Relaxed surfaces of Mg10Sb2Te7 (C2)

Miller indices refer to the conventional cell with roughly a = 14.5 Å, b = 19.5 Å, c = 9.2 Å, beta = 108.4°. A slab's termination, or an adsorbate's site, needn't be the most stable one. Unless it was free, the lattice is the bulk crystal's, which may come from another functional.

A (100) slab (40 Mg, 8 Sb and 28 Te atoms), relaxed in r2SCAN+rVV10 with the first 25 atoms held:
76
Lattice="9.1843 0 0 0 19.5342 0 0 0 25.9538" pbc="T T F"
Mg 2.306 11.379 11.84
Te 4.592 0.098 11.876
Mg 2.317 4.918 11.855
Mg 6.868 4.918 11.896
Te 0 6.468 11.876
Te 4.592 6.494 11.876
Mg 6.878 11.379 11.911
Te 0 12.964 11.876
Te 4.592 13.022 11.876
Mg 2.493 17.819 11.897
Mg 6.691 17.819 11.854
Te 0 19.491 11.876
Mg 0.03 8.223 14.042
Te 2.307 3.297 14.144
Te 6.876 3.251 14.135
Mg 4.535 8.141 14.122
Te 2.301 9.81 14.15
Mg 4.58 1.649 14.214
Sb 6.872 9.741 14.166
Mg 0.113 14.546 14.154
Mg 4.528 14.612 14.162
Sb 2.322 16.276 14.184
Te 6.916 16.269 14.23
Mg 0.009 1.749 14.345
Mg 0.092 17.876 14.272
Sb 4.514 6.647 6.924
Te 4.592 0.318 7.004
Te 9.167 13.161 7.149
Te 4.579 13.185 7.161
Sb 9.126 19.51 7.169
Te 0.103 6.516 7.299
Mg 2.333 8.204 7.325
Mg 6.691 18.247 7.601
Mg 2.403 18.413 7.601
Mg 2.472 5.058 7.838
Mg 6.762 5.491 7.864
Mg 2.282 11.927 7.943
Mg 6.871 11.874 7.864
Mg 9.117 1.708 9.289
Mg 9.093 17.88 9.432
Mg 4.638 1.584 9.463
Mg 4.617 8.037 9.494
Mg 9.075 14.542 9.537
Mg 4.658 14.571 9.537
Te 2.305 16.286 9.523
Te 6.857 3.334 9.585
Sb 2.331 9.715 9.587
Te 6.864 9.739 9.608
Sb 6.842 16.27 9.576
Te 2.295 3.112 9.73
Mg 9.18 8.197 9.673
Mg 6.809 8.079 16.343
Te 0.017 6.49 16.413
Sb 4.565 6.469 16.424
Mg 6.918 11.423 16.387
Te 4.595 0.021 16.473
Mg 2.374 4.785 16.531
Mg 6.794 4.751 16.549
Mg 2.32 11.379 16.497
Te 0.031 13.009 16.492
Te 4.61 13.011 16.451
Sb 0.032 19.478 16.481
Mg 2.355 17.861 16.611
Mg 6.878 17.966 16.692
Mg 9.182 2.056 18.216
Mg 4.581 15.107 18.229
Mg 0.044 15.177 18.199
Mg 4.587 2.112 18.262
Mg 4.385 8.42 18.334
Mg 0.214 8.541 18.289
Te 6.907 9.684 18.696
Te 2.27 3.401 18.909
Te 6.907 3.375 18.933
Te 6.885 16.357 18.935
Te 2.322 10.047 18.98
Te 2.333 16.406 18.987

A (131) slab (60 Mg, 12 Sb and 42 Te atoms), relaxed in r2SCAN+rVV10 with the first 38 atoms held:
114
Lattice="13.7996 0 0 0.0114 19.4523 0 0 0 26.1145" pbc="T T F"
Te 0.031 0 11.849
Mg 6.89 1.577 11.814
Te 9.245 6.484 11.838
Mg 6.933 8.018 11.76
Mg 2.248 8.095 11.826
Te 4.638 12.968 11.849
Sb 4.619 0.005 11.895
Mg 2.472 1.745 11.927
Mg 11.325 1.743 11.876
Sb 4.589 6.479 11.86
Te 13.763 6.498 11.9
Mg 11.503 8.137 11.855
Te 9.168 12.99 11.898
Te 13.787 12.954 11.92
Mg 11.507 14.545 11.907
Mg 6.884 14.618 11.904
Te 9.192 19.43 11.919
Mg 2.3 14.482 11.99
Mg 2.426 17.821 11.953
Mg 4.551 4.74 14.008
Mg 4.527 8.117 14.063
Sb 2.307 9.715 14.149
Te 6.866 9.754 14.131
Te 11.482 16.224 14.15
Te 2.228 3.243 14.248
Te 6.945 3.217 14.215
Te 11.527 3.231 14.202
Mg 13.77 4.909 14.181
Mg 9.318 4.952 14.152
Te 11.502 9.728 14.179
Mg 0.027 11.316 14.181
Mg 9.268 11.392 14.191
Mg 4.492 11.456 14.188
Sb 2.336 16.225 14.173
Te 6.918 16.212 14.167
Mg 4.659 17.843 14.236
Mg 9.181 17.804 14.204
Mg 0.009 17.711 14.355
Sb 13.729 12.946 7
Te 4.728 19.269 7.034
Sb 0.01 0.031 7.128
Te 0.041 6.347 7.131
Te 9.183 6.298 7.123
Te 9.127 19.223 7.077
Te 4.595 6.358 7.153
Te 4.637 12.775 7.175
Mg 11.591 11.316 7.314
Te 9.299 12.96 7.262
Mg 2.46 1.163 7.616
Mg 11.331 1.251 7.602
Mg 6.926 1.197 7.793
Mg 6.918 7.616 7.828
Mg 2.302 7.674 7.85
Mg 11.62 14.462 7.841
Mg 11.498 7.535 7.902
Mg 2.292 13.966 7.853
Mg 6.854 14.117 7.904
Mg 13.8 17.805 9.297
Mg 13.739 1.65 9.405
Mg 9.234 4.879 9.505
Mg 4.664 4.957 9.524
Mg 13.714 4.984 9.526
Sb 11.545 9.755 9.548
Mg 0.021 11.467 9.509
Mg 9.189 17.944 9.52
Mg 4.715 17.958 9.474
Sb 11.492 3.246 9.561
Te 2.31 3.28 9.565
Te 6.91 3.269 9.605
Te 2.288 9.795 9.585
Te 6.924 9.756 9.571
Mg 4.61 11.318 9.552
Te 2.354 16.198 9.596
Te 6.946 16.23 9.617
Mg 9.239 11.31 9.657
Te 11.478 16.351 9.775
Te 9.218 0.137 16.338
Te 4.599 6.488 16.436
Te 13.801 12.987 16.441
Mg 11.474 14.531 16.385
Te 13.744 0.038 16.492
Sb 9.241 6.517 16.456
Te 13.795 6.505 16.468
Mg 11.497 8.145 16.532
Mg 2.162 8.278 16.546
Sb 9.147 12.982 16.494
Te 4.597 13.059 16.452
Mg 2.28 14.62 16.499
Mg 2.304 1.598 16.574
Mg 11.488 1.74 16.597
Mg 7.021 4.867 16.597
Mg 7.051 8.232 16.595
Mg 6.877 14.714 16.56
Te 4.603 19.425 16.551
Mg 6.859 1.602 16.678
Mg 9.216 10.784 18.166
Mg 4.572 10.934 18.187
Mg 13.793 10.894 18.227
Mg 0.07 17.351 18.2
Mg 9.058 17.668 18.239
Mg 13.766 4.432 18.258
Mg 4.601 17.256 18.271
Mg 4.5 4.344 18.478
Mg 9.399 4.569 18.461
Mg 9.119 14.534 18.749
Te 11.409 16.178 18.774
Te 2.198 3.052 18.938
Sb 6.954 3.281 18.89
Te 2.302 9.617 18.947
Te 6.845 9.628 18.938
Te 11.534 9.552 18.923
Te 2.268 15.988 18.93
Te 11.575 3.047 19.028
Sb 6.964 16.128 19.08
